Relaxed structures from a DFT study of a Si vacancy near the interface of SiO2 on Si(001) under 1.5% biaxial compression

They can include metastable forms and reference structures, such as a clean host or a free molecule. Learned potentials proposed many of the starting structures, and made any amorphous part.

A periodic cell (H12O138Si265, charge +2), relaxed in HSE06:
415
Lattice="10.7253 10.7253 0 -10.7253 10.7253 0 0.5164 0.1638 30.357" pbc="T T T"
O -7.94 8.056 0.171
O 2.779 8.06 0.169
O -2.534 2.667 0.264
O -2.53 13.385 0.264
Si 1.631 6.976 0.617
Si -6.828 9.172 0.635
Si 3.893 9.174 0.629
Si -6.361 14.763 0.618
Si 4.368 14.763 0.619
Si 1.636 17.699 0.613
Si 1.269 1.279 0.724
Si 1.272 12.006 0.73
Si -1.419 3.727 0.836
Si -3.384 7.251 0.824
Si -1.713 8.965 0.805
Si -3.577 12.239 0.798
Si 7.149 12.24 0.791
Si -1.416 14.447 0.832
Si -3.387 17.972 0.8
Si -1.717 19.681 0.779
Si 2.788 5.31 1.863
Si 2.793 16.038 1.865
Si -2.51 5.427 2.026
Si -5.23 8.086 1.997
Si 0.105 8.073 2.018
Si 5.494 8.077 1.978
Si -7.927 10.762 1.985
Si 2.797 10.756 1.99
Si -2.517 16.15 2.006
Si 0.103 18.804 1.998
Si 8.192 10.674 2.144
Si -5.13 13.442 2.082
Si 5.6 13.441 2.082
Si 0.05 2.581 2.208
Si -2.541 10.682 2.169
Si 0.045 13.303 2.212
Si -6.569 6.645 3.303
Si 4.156 6.648 3.292
Si 1.48 4.023 3.362
Si -3.842 4.087 3.445
Si -1.141 6.682 3.439
Si -9.276 9.425 3.373
Si 1.453 9.427 3.389
Si 6.736 9.417 3.445
Si -6.559 12.087 3.369
Si 4.164 12.09 3.362
Si 1.483 14.745 3.355
Si -3.842 14.82 3.437
Si -1.143 17.408 3.41
Si -3.989 9.419 3.475
Si -1.23 11.986 3.586
Si 9.497 11.972 3.566
Si -7.909 8.035 4.689
Si 2.819 8.013 4.692
Si -2.564 18.764 4.724
Si -2.543 2.692 4.823
Si 0.179 5.34 4.804
Si -5.242 5.385 4.776
Si -2.564 8.038 4.754
Si -5.282 10.772 4.834
Si 5.451 10.764 4.814
Si -7.907 13.418 4.751
Si -2.568 13.433 4.835
Si 2.818 13.417 4.751
Si -5.255 16.104 4.768
Si 0.172 16.074 4.785
Si -10.559 10.682 4.864
Si 0.153 10.675 4.875
Si 1.511 6.709 6.145
Si -6.616 9.369 6.139
Si 4.111 9.387 6.124
Si -6.573 14.755 6.144
Si 4.154 14.755 6.136
Si -3.894 17.449 6.123
Si 1.511 17.419 6.125
Si -1.235 20.067 6.148
Si -1.178 4.005 6.179
Si -3.894 6.715 6.153
Si -1.235 9.347 6.18
Si -9.235 12.076 6.165
Si -3.915 12.098 6.194
Si 1.486 12.077 6.157
Si 6.795 12.099 6.171
Si -1.164 14.746 6.172
Si -2.545 5.354 7.511
Si 2.834 5.37 7.537
Si 0.131 8.014 7.519
Si 5.476 8.029 7.518
Si -5.246 8.059 7.518
Si -7.93 10.717 7.534
Si -2.561 10.729 7.533
Si 2.789 10.707 7.528
Si 8.213 10.75 7.516
Si -5.251 13.434 7.548
Si 5.488 13.438 7.543
Si -2.593 16.084 7.516
Si 2.835 16.104 7.531
Si 0.143 18.777 7.511
Si 0.151 2.665 7.559
Si 0.133 13.388 7.553
Si 6.678 9.568 8.78
Si -1.064 17.274 8.791
Si 1.493 4.018 8.903
Si -1.199 6.676 8.888
Si 4.162 6.717 8.935
Si -3.917 9.402 8.9
Si 1.442 9.373 8.898
Si -6.587 12.071 8.884
Si -1.222 12.055 8.925
Si 4.13 12.078 8.85
Si 9.51 12.063 8.941
Si -3.884 14.749 8.924
Si 1.495 14.737 8.871
Si 6.847 14.759 8.909
Si 4.166 17.441 8.919
Si 1.451 20.099 8.912
Si -2.563 8.024 10.218
Si 0.139 5.337 10.264
Si 2.788 8.057 10.286
Si 0.121 10.707 10.287
Si -5.259 10.762 10.264
Si 5.446 10.789 10.323
Si -7.898 13.403 10.273
Si -2.56 13.401 10.307
Si 2.828 13.407 10.291
Si 8.16 13.414 10.306
Si 0.16 16.041 10.326
Si 5.514 16.094 10.284
Si -5.104 16.201 10.282
Si 2.8 18.774 10.288
Si 0.002 21.309 10.285
Si 9.228 9.097 11.521
Si -3.865 6.71 11.643
Si 1.476 6.662 11.644
Si -1.256 9.348 11.606
Si -6.598 9.436 11.637
Si -9.285 12.003 11.61
Si 1.486 12.052 11.632
Si -6.499 14.787 11.64
Si -3.674 17.614 11.617
Si -1.192 4.023 11.661
Si 4.106 9.431 11.653
Si -3.956 12.096 11.674
Si 6.777 12.119 11.695
Si -1.201 14.726 11.681
Si 4.183 14.747 11.655
Si 1.498 17.391 11.667
Si -5.229 8.089 12.944
Si 5.546 8.126 12.927
Si 8.048 10.599 12.912
Si -2.64 10.666 12.947
Si -0.002 18.651 12.931
Si 0.16 2.643 12.976
Si -2.533 5.366 13.037
Si 2.879 5.359 13.015
Si 0.057 7.964 12.955
Si -7.936 10.752 13.05
Si 0.172 13.379 13.012
Si -2.499 16.132 13.033
Si 2.8 10.767 13.08
Si -5.252 13.464 13.112
Si 5.46 13.46 13.14
Si 2.876 16.074 13.051
Si -1.276 12.004 14.22
Si 9.452 11.959 14.162
Si 1.373 20.014 14.212
Si 4.262 6.764 14.319
Si 1.407 9.293 14.254
Si 1.546 3.968 14.356
Si -3.95 9.37 14.405
Si 6.76 9.384 14.45
Si 1.542 14.701 14.39
Si 4.234 17.5 14.357
Si -1.227 6.692 14.458
Si -6.608 12.103 14.5
Si 4.121 12.104 14.534
Si -3.874 14.85 14.458
Si 6.86 14.827 14.474
Si -1.209 17.4 14.507
Si 10.716 10.568 15.537
Si 2.802 8.052 15.622
Si 0.008 10.586 15.554
Si 8.23 13.314 15.623
Si 2.752 18.778 15.627
Si 0.2 5.304 15.698
Si -2.489 13.371 15.657
Si -5.014 5.68 15.826
Si 5.708 5.689 15.816
Si -2.6 8.06 15.812
Si 8.119 8.05 15.826
Si -5.256 10.726 15.818
Si 0.213 16.024 15.754
Si 2.992 2.902 15.909
Si 5.46 10.734 15.867
Si 2.995 13.637 15.94
O 1.052 0.866 16.245
O 1.07 11.607 16.264
Si -0.796 3.581 16.877
Si -0.795 14.319 16.941
Si 4.163 4.546 17.017
Si 1.761 6.471 16.995
Si -6.832 9.493 17.045
Si 4.177 15.278 17.041
Si 1.767 17.205 17.036
Si 3.895 9.478 17.081
Si -1.461 9.612 17.075
Si 9.266 9.598 17.084
Si -3.609 11.873 17.071
Si 7.134 11.863 17.09
Si 0.792 1.974 17.404
O 2.308 2.563 17.412
Si 0.798 12.704 17.429
O 2.31 13.304 17.444
Si -3.915 7.031 17.471
Si 6.799 7.026 17.48
O 2.964 5.525 17.553
O 8.214 10.743 17.594
O -2.517 10.763 17.57
O 2.988 16.271 17.573
H -7.751 10.437 17.731
H 2.947 10.406 17.746
H -1.273 3.978 18.208
O 1.083 7.164 18.291
O -5.789 14.703 18.319
H -1.22 14.714 18.29
O 4.943 14.695 18.342
O 1.093 17.866 18.35
O -0.906 8.876 18.422
O -4.11 12.686 18.384
O 6.648 12.697 18.394
O -0.885 19.591 18.422
Si -5.486 8.41 18.585
Si 5.244 8.408 18.615
O 0.247 1.215 18.718
O 0.258 11.928 18.733
O -3.256 4.382 19.14
O -1.256 6.317 19.132
Si -0.23 7.576 19.121
Si -4.528 14.075 19.09
Si 6.216 14.079 19.103
O -3.268 15.096 19.13
O -1.271 17.041 19.14
Si -0.234 18.29 19.145
Si -2.828 5.938 19.356
O -4.894 9.696 19.431
Si -2.841 16.652 19.356
O 5.84 9.693 19.458
O -6.094 7.393 19.724
O 4.646 7.386 19.753
Si -0.015 1.241 20.314
Si -0.001 11.965 20.329
O 0.234 7.999 20.603
O -5.001 13.802 20.586
O 5.748 13.795 20.599
O 0.204 18.717 20.633
O -1.575 11.903 20.734
O 9.137 11.906 20.723
O 0.61 2.613 20.844
O 0.622 13.341 20.849
O -3.074 6.256 20.939
Si -5.214 10.254 20.928
Si 5.504 10.261 20.948
O -10.039 10.631 20.906
O 0.704 10.634 20.926
O -3.095 16.972 20.935
O -6.217 11.512 20.97
O 4.501 11.52 20.977
O 3.165 2.989 21.274
Si -6.27 7.526 21.339
O 3.178 13.737 21.268
Si 4.456 7.53 21.366
Si -6.121 13.049 21.465
Si 4.611 13.058 21.469
Si 0.067 9.288 21.562
O -3.836 10.74 21.582
O 6.877 10.753 21.607
Si 0.051 20.023 21.57
O 2.946 7.129 21.74
O -5.916 9.051 21.748
O 2.944 17.861 21.726
Si 1.677 3.299 21.829
O 1.44 4.91 21.761
O 4.793 9.062 21.766
O -1.526 9.509 21.767
O 9.185 9.523 21.781
Si -2.276 10.939 21.843
Si 8.44 10.955 21.848
Si 1.689 14.033 21.829
O 1.439 15.643 21.766
O -5.295 6.544 22.155
O 5.436 6.565 22.195
Si -3.791 6.019 22.382
Si -3.789 16.744 22.39
Si 2.249 5.99 22.644
Si 2.249 16.729 22.64
O -3.805 4.465 22.843
O -3.811 15.189 22.844
O 0.784 9.055 22.973
O -5.595 13.193 22.988
O 5.126 13.202 22.996
O 0.774 19.807 22.981
O 1.407 2.673 23.289
O -2.085 11.55 23.317
O 8.641 11.579 23.316
O 1.43 13.401 23.289
O 3.394 5.15 23.413
O 3.393 15.894 23.416
O -3.115 6.864 23.585
O -3.081 17.583 23.58
O 1.332 6.649 23.787
Si -4.592 14.155 23.822
Si 6.133 14.164 23.826
O 1.333 17.397 23.778
H 1.846 3.036 24.061
H 1.868 13.766 24.061
Si 0.654 8.046 24.218
Si 0.661 18.791 24.223
O -0.876 7.743 24.541
O -0.863 18.485 24.57
O -3.578 13.229 24.655
O 7.139 13.235 24.667
Si -2.738 11.858 24.752
Si 7.985 11.867 24.754
Si 3.861 5.008 24.941
Si -2.28 7.114 24.947
O -5.433 15.004 24.913
O 5.295 15.021 24.912
Si 3.859 15.742 24.943
Si -2.268 17.841 24.953
O -3.691 10.624 25.215
O 7.039 10.623 25.208
O 1.344 8.702 25.496
O 1.368 19.447 25.492
O 2.72 4.074 25.618
O 3.977 6.446 25.645
O 2.723 14.795 25.613
O 3.967 17.174 25.658
O -2.091 5.713 25.751
O -1.53 12.075 25.799
O 9.192 12.078 25.803
O -2.081 16.438 25.755
O 7.752 8.177 25.949
O -2.966 8.182 25.951
O -5.457 8.736 26.068
O 5.264 8.739 26.064
Si -3.985 9.399 26.231
Si 6.738 9.4 26.226
H 2.826 10.557 26.343
H -7.875 10.57 26.351
O 0.735 2.607 26.484
O 0.738 13.326 26.481
Si 4.402 7.544 26.748
Si -6.323 7.546 26.757
Si -8.633 9.386 26.765
Si 2.076 9.371 26.763
Si -0.763 2.175 26.944
Si 2.013 3.474 26.934
Si -0.759 12.894 26.942
Si 2.014 14.198 26.928
Si -1.892 5.132 27.247
Si -1.891 15.852 27.249
O -1.564 3.546 27.263
O -1.558 14.267 27.263
O 3.085 8.24 27.369
O -7.635 8.251 27.379
O -3.861 9.99 27.744
O 6.861 9.991 27.738
O -7.659 13.239 27.686
O 3.068 13.244 27.688
O -5.528 14.817 27.74
O 5.203 14.821 27.741
O 1.634 4.691 27.918
O -5.477 6.764 27.901
O 5.248 6.761 27.893
O 0.983 9.799 27.875
O 1.63 15.418 27.906
O 0.994 20.544 27.87
O -0.675 5.948 27.966
O -0.681 16.67 27.978
O -3.241 5.365 28.094
O -5.375 12.13 28.066
O 5.349 12.133 28.059
O -3.245 16.08 28.089
O -0.622 11.9 28.218
O 10.101 11.908 28.222
Si -6.21 13.475 28.344
Si 4.518 13.48 28.343
Si -4.812 16.112 28.417
Si 5.917 16.116 28.422
Si -4.627 10.91 28.824
Si 6.095 10.913 28.817
Si 0.572 5.443 28.865
Si 0.076 10.615 28.919
Si 10.8 10.619 28.914
Si 0.574 16.164 28.864
O 1.348 6.628 29.638
O -0.997 9.599 29.59
O 9.725 9.59 29.565
O -5.693 10.004 29.639
O 5.027 10.01 29.635
O 1.356 17.347 29.635
H -3.145 17.888 29.727
H -3.138 7.167 29.75
O -0.003 4.392 29.941
O -3.596 11.579 29.863
O 7.128 11.583 29.855
O -6.348 13.758 29.936
O 4.384 13.759 29.936
O 0.009 15.107 29.941
O -5.024 16 30.032
O 5.705 16.001 30.037
H 2.323 2.42 30.136
O -9.8 11.091 30.205
O 0.944 11.097 30.193
H 2.335 13.159 30.161

A periodic cell (H12O138Si265, charge +1, net moment 1 μB), relaxed in HSE06:
415
Lattice="10.7253 10.7253 0 -10.7253 10.7253 0 0.5164 0.1638 30.357" pbc="T T T"
O -7.941 8.069 0.174
O 2.785 8.074 0.171
O -2.532 2.676 0.268
O -2.528 13.405 0.266
Si 1.639 6.99 0.626
Si -6.828 9.184 0.642
Si 3.898 9.188 0.638
Si -6.348 14.781 0.627
Si 4.365 14.774 0.629
Si 1.635 17.711 0.623
Si 1.277 1.293 0.728
Si 1.273 12.031 0.743
Si -1.418 3.738 0.843
Si -3.379 7.277 0.83
Si -1.706 8.994 0.821
Si 7.151 12.249 0.798
Si -3.571 12.258 0.809
Si -1.416 14.466 0.844
Si -3.381 17.986 0.814
Si -1.71 19.694 0.793
Si 2.803 5.328 1.874
Si 2.79 16.051 1.878
Si -2.51 5.443 2.023
Si -5.23 8.101 2.004
Si 0.11 8.089 2.022
Si 5.501 8.095 1.99
Si -7.921 10.775 1.991
Si 2.799 10.773 1.994
Si -2.51 16.169 2.026
Si 0.106 18.816 2.013
Si -5.117 13.464 2.096
Si 5.6 13.451 2.087
Si 0.053 2.591 2.211
Si -2.528 10.717 2.189
Si 8.195 10.687 2.156
Si 0.044 13.324 2.227
Si -6.572 6.662 3.314
Si 4.17 6.665 3.313
Si 1.489 4.035 3.36
Si -3.842 4.101 3.446
Si -1.139 6.696 3.436
Si -9.267 9.437 3.384
Si 1.449 9.449 3.393
Si -6.549 12.102 3.37
Si 4.163 12.104 3.371
Si 1.473 14.768 3.378
Si -1.139 17.426 3.436
Si -3.979 9.437 3.471
Si 6.744 9.428 3.463
Si -3.833 14.841 3.46
Si -1.237 12.039 3.626
Si 9.504 11.983 3.575
Si -7.91 8.045 4.708
Si 2.813 8.03 4.693
Si -2.545 2.703 4.822
Si -5.244 5.394 4.781
Si 0.18 5.351 4.796
Si -2.56 8.052 4.753
Si -5.258 10.794 4.828
Si 5.448 10.774 4.822
Si -7.893 13.436 4.75
Si 2.816 13.431 4.758
Si -5.231 16.131 4.799
Si 0.171 16.098 4.823
Si -2.558 18.784 4.755
Si -10.551 10.694 4.873
Si 0.151 10.7 4.881
Si -2.547 13.51 4.9
Si 1.505 6.718 6.139
Si -6.585 9.384 6.123
Si 4.091 9.405 6.127
Si -6.561 14.77 6.15
Si 4.149 14.768 6.144
Si -1.172 4.015 6.17
Si -3.888 6.722 6.151
Si -1.235 9.363 6.181
Si -9.216 12.09 6.16
Si -3.902 12.124 6.195
Si 1.468 12.11 6.168
Si 6.797 12.109 6.176
Si -3.87 17.468 6.177
Si 1.499 17.455 6.162
Si -1.205 20.072 6.173
Si -1.195 14.87 6.283
Si 0.155 2.672 7.544
Si -2.542 5.356 7.506
Si 2.825 5.377 7.53
Si 0.126 8.021 7.515
Si 5.447 8.038 7.517
Si -5.235 8.067 7.517
Si -7.872 10.749 7.51
Si -2.556 10.748 7.536
Si 2.768 10.726 7.529
Si 8.218 10.754 7.515
Si 5.481 13.441 7.545
Si 2.829 16.113 7.538
Si 0.124 13.432 7.566
Si -5.212 13.474 7.552
Si 0.144 18.778 7.572
Si -2.521 16.286 7.707
Si 6.638 9.594 8.743
Si 1.492 4.017 8.898
Si -1.199 6.676 8.885
Si 4.141 6.712 8.939
Si -9.205 9.404 8.869
Si -3.908 9.412 8.898
Si 1.43 9.38 8.898
Si -6.55 12.1 8.879
Si -1.224 12.08 8.93
Si 4.111 12.089 8.853
Si 9.535 12.061 8.931
Si -3.859 14.803 8.932
Si 1.464 14.785 8.898
Si 6.855 14.753 8.904
Si 4.177 17.443 8.915
Si -1.21 17.731 9.188
Si -2.56 8.026 10.215
Si 0.098 21.339 10.247
Si 0.133 5.329 10.259
Si 2.767 8.052 10.285
Si 0.111 10.716 10.286
Si -5.246 10.77 10.265
Si 5.422 10.781 10.316
Si -7.906 13.386 10.264
Si -2.559 13.427 10.316
Si 2.805 13.424 10.285
Si 8.168 13.396 10.291
Si -5.204 16.116 10.296
Si 0.129 16.12 10.304
Si 5.524 16.089 10.277
Si 2.816 18.776 10.283
Si -1.332 19.693 11.236
Si -3.856 6.703 11.638
Si 1.462 6.652 11.646
Si -6.581 9.432 11.632
Si -1.259 9.351 11.608
Si -9.257 12.001 11.601
Si 1.479 12.054 11.632
Si 4.207 14.718 11.641
Si -1.192 4.002 11.653
Si 6.865 6.727 11.666
Si 4.091 9.414 11.652
Si -3.951 12.106 11.677
Si 6.805 12.065 11.669
Si -6.556 14.739 11.655
Si -1.19 14.759 11.672
Si 1.545 17.354 11.665
Si 8.103 10.439 12.732
Si -5.216 8.082 12.943
Si 5.473 8.067 12.945
Si 0.027 18.628 12.877
Si 0.155 2.609 12.962
Si -2.53 5.35 13.027
Si 2.843 5.334 13.027
Si 0.045 7.957 12.956
Si -7.924 10.738 13.046
Si -2.641 10.669 12.951
Si 0.164 13.388 13.002
Si -2.542 16.087 13.044
Si 2.787 10.754 13.074
Si -5.265 13.448 13.123
Si 5.481 13.416 13.113
Si 2.916 16.044 13.05
Si 9.444 11.847 14.053
Si -1.277 12.01 14.222
Si 1.379 19.988 14.184
Si 1.395 9.282 14.259
Si 1.515 3.942 14.361
Si 4.201 6.742 14.351
Si 6.793 9.335 14.362
Si -3.946 9.366 14.408
Si 1.556 14.685 14.382
Si 6.864 14.793 14.448
Si 4.258 17.479 14.353
Si -1.232 6.675 14.457
Si -6.612 12.083 14.508
Si 4.127 12.081 14.516
Si -3.883 14.814 14.483
Si -1.216 17.392 14.452
Si 10.713 10.535 15.503
Si 8.24 13.234 15.52
Si -0.005 10.579 15.552
Si 2.758 18.756 15.605
Si 0.183 5.286 15.708
Si 2.76 8.035 15.654
Si -2.499 13.345 15.683
Si 0.209 16.02 15.716
Si -5.001 5.646 15.822
Si 5.686 5.668 15.818
Si -2.603 8.044 15.811
Si 8.12 8.027 15.794
Si -5.256 10.712 15.829
Si 5.496 10.693 15.797
Si 2.976 2.883 15.905
Si 3.004 13.613 15.932
O 1.023 0.853 16.22
O 1.064 11.588 16.271
Si -0.834 3.533 16.819
Si -0.79 14.32 16.925
Si 4.153 4.521 17.019
Si 1.744 6.443 17.023
Si -6.841 9.471 17.034
Si 3.925 9.469 17.046
Si 7.142 11.839 17.033
Si 4.175 15.26 17.034
Si 1.761 17.19 17.009
Si -1.46 9.588 17.078
Si 9.261 9.577 17.051
Si -3.605 11.843 17.094
Si 0.766 1.955 17.383
O 2.283 2.54 17.405
Si 0.798 12.7 17.421
O 2.316 13.284 17.439
Si -3.921 7.014 17.468
Si 6.799 7.012 17.46
O 2.954 5.496 17.565
O -2.523 10.723 17.597
O 8.216 10.727 17.573
O 2.981 16.254 17.552
H -7.765 10.411 17.72
H 3.019 10.446 17.705
H -1.407 3.898 18.122
O 1.085 7.112 18.342
O 6.65 12.706 18.316
O -5.8 14.66 18.317
H -1.194 14.726 18.278
O 1.091 17.848 18.329
O -0.892 8.846 18.419
O -4.105 12.656 18.411
O 4.928 14.695 18.354
O -0.891 19.574 18.395
Si -5.498 8.393 18.579
Si 5.253 8.401 18.598
O 0.23 1.204 18.707
O 0.25 11.938 18.732
O -1.267 6.289 19.141
Si -0.238 7.546 19.137
Si -4.529 14.056 19.09
Si 6.211 14.056 19.079
O -3.273 15.082 19.118
O -1.273 17.029 19.133
Si -0.236 18.278 19.121
O -3.272 4.369 19.16
Si -2.844 16.639 19.339
Si -2.842 5.926 19.358
O -4.908 9.683 19.427
O 5.843 9.68 19.459
O -6.103 7.382 19.727
O 4.641 7.379 19.735
Si -0.02 1.232 20.301
Si -0.008 11.955 20.324
O 0.203 7.977 20.625
O 5.759 13.721 20.572
O -4.999 13.805 20.594
O 0.203 18.711 20.608
O -1.582 11.897 20.731
O 9.134 11.898 20.723
O 0.61 2.601 20.837
O -3.088 6.265 20.939
Si -5.225 10.249 20.919
O -10.041 10.623 20.895
O 0.69 10.615 20.91
O 0.622 13.32 20.868
O -3.094 16.955 20.924
Si 5.506 10.235 20.951
O -6.221 11.513 20.966
O 4.485 11.48 20.999
O 3.163 2.99 21.28
Si -6.282 7.525 21.338
Si 4.456 7.506 21.347
O 3.185 13.721 21.253
Si -6.121 13.049 21.466
Si 4.611 13.026 21.459
Si 0.052 9.281 21.566
O -3.846 10.73 21.578
O 6.876 10.742 21.61
Si 0.051 20.011 21.552
O 2.942 7.116 21.726
O -5.937 9.053 21.743
O 2.934 17.853 21.727
Si 1.671 3.29 21.825
O 1.429 4.901 21.763
O 4.812 9.027 21.77
O -1.538 9.511 21.783
O 9.186 9.512 21.772
Si -2.288 10.94 21.842
Si 8.441 10.943 21.845
Si 1.702 14.014 21.831
O 1.445 15.623 21.77
O 5.426 6.522 22.169
O -5.305 6.554 22.165
Si -3.802 6.023 22.38
Si -3.791 16.727 22.376
Si 2.24 5.986 22.638
Si 2.245 16.718 22.641
O -3.819 4.465 22.828
O -3.8 15.176 22.845
O 0.778 9.063 22.976
O -5.597 13.189 22.992
O 5.124 13.195 22.985
O 0.779 19.791 22.961
O 1.398 2.664 23.286
O -2.103 11.566 23.311
O 8.648 11.562 23.315
O 1.464 13.384 23.295
O 3.382 5.15 23.416
O 3.393 15.891 23.419
O -3.126 6.857 23.593
O -3.102 17.577 23.57
O 1.325 6.654 23.777
Si -4.595 14.154 23.824
Si 6.13 14.159 23.812
O 1.321 17.383 23.776
H 1.837 3.029 24.058
H 1.895 13.764 24.064
Si 0.646 8.047 24.216
Si 0.65 18.783 24.208
O -0.885 7.743 24.532
O -0.88 18.488 24.539
O 7.147 13.236 24.647
Si 7.991 11.869 24.749
O -3.59 13.23 24.671
Si -2.739 11.866 24.755
Si 3.858 5.015 24.941
O -5.435 15.014 24.906
O 5.295 15.01 24.906
Si 3.866 15.743 24.944
Si -2.28 17.843 24.938
Si -2.286 7.114 24.951
O -3.682 10.626 25.223
O 7.041 10.632 25.213
O 1.331 8.696 25.501
O 1.349 19.437 25.484
O 2.723 4.08 25.626
O 3.975 6.455 25.64
O 2.727 14.809 25.623
O 3.987 17.179 25.65
O -2.079 16.447 25.747
O -2.089 5.717 25.759
O -1.521 12.088 25.789
O 9.197 12.093 25.796
O 7.746 8.182 25.937
O -2.966 8.184 25.958
O -5.454 8.748 26.08
O 5.262 8.75 26.066
Si -3.98 9.406 26.243
Si 6.737 9.407 26.227
H -7.889 10.56 26.328
H 2.816 10.557 26.327
O 0.74 2.615 26.492
O 0.742 13.34 26.486
Si 4.4 7.552 26.747
Si -6.32 7.552 26.757
Si -8.646 9.38 26.753
Si 2.068 9.374 26.761
Si -0.76 2.182 26.947
Si 2.018 3.483 26.943
Si -0.757 12.907 26.939
Si 2.018 14.209 26.939
Si -1.887 15.865 27.244
O -1.561 3.553 27.268
Si -1.889 5.14 27.256
O -1.559 14.279 27.255
O 3.082 8.247 27.365
O 3.082 18.972 27.364
O 6.863 9.996 27.74
O -7.651 13.251 27.696
O 3.074 13.252 27.692
O -5.519 14.826 27.742
O 5.208 14.829 27.744
O -3.853 10.001 27.753
O 1.638 4.702 27.923
O -5.478 6.771 27.904
O 5.247 6.769 27.889
O 0.98 9.811 27.873
O 1.636 15.427 27.919
O 0.987 20.544 27.86
O -0.671 5.956 27.971
O -0.672 16.68 27.968
O -3.239 5.375 28.101
O -5.369 12.14 28.074
O 5.355 12.141 28.063
O -3.24 16.099 28.082
O -0.626 11.912 28.213
O 10.099 11.909 28.218
Si 4.524 13.488 28.349
Si -6.201 13.487 28.354
Si -4.806 16.124 28.418
Si 5.918 16.125 28.43
Si -4.621 10.921 28.836
Si 6.102 10.921 28.824
Si 0.577 5.453 28.875
Si 0.081 10.635 28.922
Si 10.807 10.626 28.914
Si 0.576 16.178 28.871
O 1.356 6.635 29.647
O -0.99 9.624 29.603
O 9.736 9.602 29.577
O -5.69 10.011 29.642
O 5.034 10.019 29.64
O 1.355 17.363 29.639
H -3.137 17.9 29.741
H -3.131 7.2 29.754
O -0.002 4.398 29.943
O -3.593 11.591 29.876
O 7.136 11.592 29.856
O -6.333 13.774 29.944
O 4.389 13.77 29.939
O 0.001 15.126 29.945
O -5.014 16.014 30.032
O 5.703 16.012 30.042
H 2.335 2.444 30.153
O -9.775 11.108 30.186
O 0.962 11.13 30.179
H 2.336 13.198 30.188
